Relaxed surfaces of Lu2MnMo2O12 (Pbcn)

Miller indices refer to the conventional cell with roughly a = 13.7 Å, b = 9.7 Å, c = 9.8 Å. A slab's termination, or an adsorbate's site, needn't be the most stable one. Unless it was free, the lattice is the bulk crystal's, which may come from another functional.

A (100) slab with F added as an adsorbate (FLu8Mn4Mo8O48, net moment 3 μB), relaxed in r2SCAN with the first 34 atoms held:
69
Lattice="0 9.7417 0 -9.7664 0 0 0 0 28.7396" pbc="T T F"
O -5.265 1.567 6.316
O -0.382 8.175 6.316
O -7.859 1.386 7.482
O -2.976 8.356 7.482
Mo -6.126 0.931 7.621
Mo -1.243 8.811 7.621
O -1.063 0.86 7.661
O -5.947 8.882 7.661
Lu -9.519 2.354 8.369
Lu -4.636 7.387 8.369
O -8.168 4.102 8.528
O -3.285 5.64 8.528
O -1.315 3.857 8.589
O -6.198 5.884 8.589
O -5.474 1.601 9.148
O -0.591 8.14 9.148
Mn -2.398 4.677 9.497
Mn -7.281 5.064 9.497
O -3.409 3.651 10.264
O -8.292 6.09 10.264
O -9.282 1.745 10.364
O -4.399 7.997 10.364
O -6.467 4.172 10.603
O -1.584 5.57 10.603
Lu -5.093 2.496 11.054
Lu -0.21 7.246 11.054
O -3.826 0.772 11.623
O -8.71 8.97 11.623
Mo -8.557 0.973 11.794
Mo -3.674 8.769 11.794
O -6.859 1.432 11.892
O -1.976 8.309 11.892
O -9.424 1.502 13.223
O -4.54 8.24 13.223
O -4.526 3.259 13.061
O -9.533 6.446 13.058
O -1.949 3.511 14.366
O -6.992 6.478 14.44
Mo -3.675 3.859 14.472
Mo -8.699 5.996 14.545
O -3.933 5.594 14.58
O -8.801 4.234 14.764
Lu -0.176 2.452 15.156
Lu -5.141 7.332 15.154
O -1.723 0.788 15.417
O -3.23 8.392 15.693
O -6.219 9.211 15.688
O -8.232 1.176 15.878
O -4.329 3.095 15.94
O -9.442 6.807 15.897
Mn -2.408 9.528 16.484
Mn -7.237 0.214 16.721
O -5.363 6.589 17.116
O -0.545 2.952 17.165
O -3.437 0.605 17.422
O -1.298 8.831 17.393
O -8.037 8.852 17.545
O -6.345 1.113 17.744
Lu -4.598 2.462 17.938
Lu -9.638 7.233 18.2
O -1.187 5.545 18.343
O -7.896 6.036 18.449
Mo -1.191 3.78 18.628
O -5.761 4.061 18.567
Mo -6.132 5.826 18.557
O -2.873 3.171 18.881
F -0.057 8.15 19.917
O -0.225 3.412 19.956
O -5.542 6.561 19.952

A (100) slab with F added as an adsorbate (FLu8Mn4Mo8O48, net moment 3 μB), relaxed in r2SCAN with the first 34 atoms held:
69
Lattice="0 9.7417 0 -9.7664 0 0 0 0 28.7396" pbc="T T F"
O -5.265 1.567 6.316
O -0.382 8.175 6.316
O -7.859 1.386 7.482
O -2.976 8.356 7.482
Mo -6.126 0.931 7.621
Mo -1.243 8.811 7.621
O -1.063 0.86 7.661
O -5.947 8.882 7.661
Lu -9.519 2.354 8.369
Lu -4.636 7.387 8.369
O -8.168 4.102 8.528
O -3.285 5.64 8.528
O -1.315 3.857 8.589
O -6.198 5.884 8.589
O -5.474 1.601 9.148
O -0.591 8.14 9.148
Mn -2.398 4.677 9.497
Mn -7.281 5.064 9.497
O -3.409 3.651 10.264
O -8.292 6.09 10.264
O -9.282 1.745 10.364
O -4.399 7.997 10.364
O -6.467 4.172 10.603
O -1.584 5.57 10.603
Lu -5.093 2.496 11.054
Lu -0.21 7.246 11.054
O -3.826 0.772 11.623
O -8.71 8.97 11.623
Mo -8.557 0.973 11.794
Mo -3.674 8.769 11.794
O -6.859 1.432 11.892
O -1.976 8.309 11.892
O -9.424 1.502 13.223
O -4.54 8.24 13.223
O -4.468 3.287 13.016
O -9.213 6.762 13.035
O -9.124 4.173 13.625
Mo -8.614 5.718 14.302
O -6.852 6.018 14.361
O -1.964 3.296 14.463
Mo -3.644 3.785 14.48
O -3.763 5.54 14.637
Lu -9.672 2.643 15.13
Lu -5.162 7.161 15.074
O -1.494 0.471 15.616
O -6.446 8.896 15.572
O -9.508 6.397 15.714
O -8.158 1.148 15.802
O -3.347 8.377 15.808
O -4.447 3.017 15.876
F -8.317 4.079 15.938
Mn -7.322 0.038 16.629
Mn -2.388 9.377 16.625
O -0.817 2.822 17.099
O -5.466 6.434 17.062
O -8.306 8.782 17.44
O -3.309 0.635 17.489
O -1.453 8.508 17.624
O -6.307 0.807 17.663
Lu -9.626 6.94 17.698
Lu -4.765 2.366 17.832
O -1.151 5.424 18.384
O -6.013 3.911 18.476
Mo -6.196 5.701 18.526
Mo -1.372 3.639 18.578
O -7.929 6.159 18.645
O -3.111 3.215 18.821
O -0.467 3.086 19.892
O -5.386 6.298 19.88

A (100) slab with F added as an adsorbate (FLu8Mn4Mo8O48, net moment 3 μB), relaxed in HSE06+D4 with the first 34 atoms held:
69
Lattice="0 9.7417 0 -9.7664 0 0 0 0 28.7396" pbc="T T F"
O -5.265 1.567 6.316
O -0.382 8.175 6.316
O -7.859 1.386 7.482
O -2.976 8.356 7.482
Mo -6.126 0.931 7.621
Mo -1.243 8.811 7.621
O -1.063 0.86 7.661
O -5.947 8.882 7.661
Lu -9.519 2.354 8.369
Lu -4.636 7.387 8.369
O -8.168 4.102 8.528
O -3.285 5.64 8.528
O -1.315 3.857 8.589
O -6.198 5.884 8.589
O -5.474 1.601 9.148
O -0.591 8.14 9.148
Mn -2.398 4.677 9.497
Mn -7.281 5.064 9.497
O -3.409 3.651 10.264
O -8.292 6.09 10.264
O -9.282 1.745 10.364
O -4.399 7.997 10.364
O -6.467 4.172 10.603
O -1.584 5.57 10.603
Lu -5.093 2.496 11.054
Lu -0.21 7.246 11.054
O -3.826 0.772 11.623
O -8.71 8.97 11.623
Mo -8.557 0.973 11.794
Mo -3.674 8.769 11.794
O -6.859 1.432 11.892
O -1.976 8.309 11.892
O -9.424 1.502 13.223
O -4.54 8.24 13.223
O -4.504 3.278 13.053
O -9.57 6.444 13.073
O -1.984 3.49 14.428
O -7.033 6.446 14.403
Mo -3.693 3.866 14.476
Mo -8.73 5.994 14.534
O -3.944 5.588 14.584
O -8.824 4.248 14.76
Lu -5.217 7.334 15.125
Lu -0.139 2.449 15.155
O -1.754 0.713 15.325
O -3.197 8.35 15.712
O -6.245 9.183 15.659
O -8.217 1.186 15.832
O -4.398 3.103 15.903
O -9.443 6.795 15.889
Mn -2.403 9.512 16.422
Mn -7.261 0.204 16.69
O -5.386 6.577 17.094
O -0.57 2.852 17.17
O -3.393 0.602 17.328
O -1.275 8.895 17.309
O -8.063 8.849 17.513
O -6.361 1.096 17.721
Lu -4.697 2.478 17.903
O -1.142 5.477 18.239
Lu -9.607 7.208 18.197
Mo -1.227 3.735 18.577
O -5.776 4.104 18.575
Mo -6.09 5.865 18.573
O -7.84 6.106 18.573
O -2.914 3.165 18.787
O -0.314 3.38 19.928
O -5.402 6.589 19.912
F -0.322 8.13 19.857
